Relaxed point defects in Fe3Al2Si4 (Cmcm)

Each is one defect in a periodic cell, named by the atoms that it adds and removes. Nearby atoms may have rearranged, and its site needn't be the most stable one. Unless it was free, the lattice is the bulk crystal's, which may come from another functional.

One interstitial H atom (Al12Fe18HSi24), relaxed in r2SCAN with the lattice free:
55
Lattice="5.4697 -6.0657 0.0051 5.4513 6.0498 -0.0183 10.9083 -0.035 9.962" pbc="T T T"
Si 5.454 -3.88 0.122
Si 3.637 2.183 0.111
Si 7.27 2.185 0.12
Al 7.283 -5.364 1.081
Al 5.459 0.694 1.077
Al 9.086 0.689 1.087
Fe 5.462 -1.826 1.24
Fe 9.092 -1.83 1.238
Fe 7.274 4.236 1.236
Fe 9.109 -4.289 2.476
Si 7.286 -2.939 2.481
Si 10.924 -2.941 2.48
Si 3.644 -0.567 2.46
Si 7.275 -0.568 2.483
Si 10.91 -0.573 2.474
Fe 7.27 1.773 2.48
Fe 10.917 1.766 2.471
Si 9.089 3.113 2.469
Fe 9.102 -1.835 3.72
Fe 12.737 -1.831 3.725
Fe 10.908 4.239 3.693
Al 12.756 0.67 3.822
Al 5.45 0.693 3.876
Al 9.09 0.682 3.884
Si 9.099 -3.884 4.836
Si 12.734 -3.886 4.846
Si 10.875 2.232 4.789
Si 10.914 -2.208 5.11
Si 9.085 3.863 5.082
Si 12.734 3.865 5.075
H 11.792 0.695 5.639
Al 12.762 -0.802 6.102
Al 9.113 -0.709 6.083
Al 16.37 -0.725 6.055
Fe 10.909 -4.262 6.23
Fe 9.085 1.81 6.213
Fe 12.702 1.775 6.178
Si 18.188 0.515 7.442
Si 10.892 2.888 7.436
Fe 12.718 4.221 7.432
Si 12.73 -3.17 7.478
Fe 10.917 -1.798 7.482
Fe 14.557 -1.818 7.467
Si 14.557 0.528 7.475
Si 14.552 2.899 7.453
Si 10.869 0.525 7.628
Fe 14.54 -4.285 8.71
Fe 12.717 1.771 8.685
Fe 16.364 1.778 8.692
Al 19.968 -0.767 8.873
Al 12.747 -0.747 8.87
Al 16.377 -0.746 8.853
Si 18.179 -2.254 9.819
Si 14.554 -2.231 9.829
Si 16.359 3.834 9.818
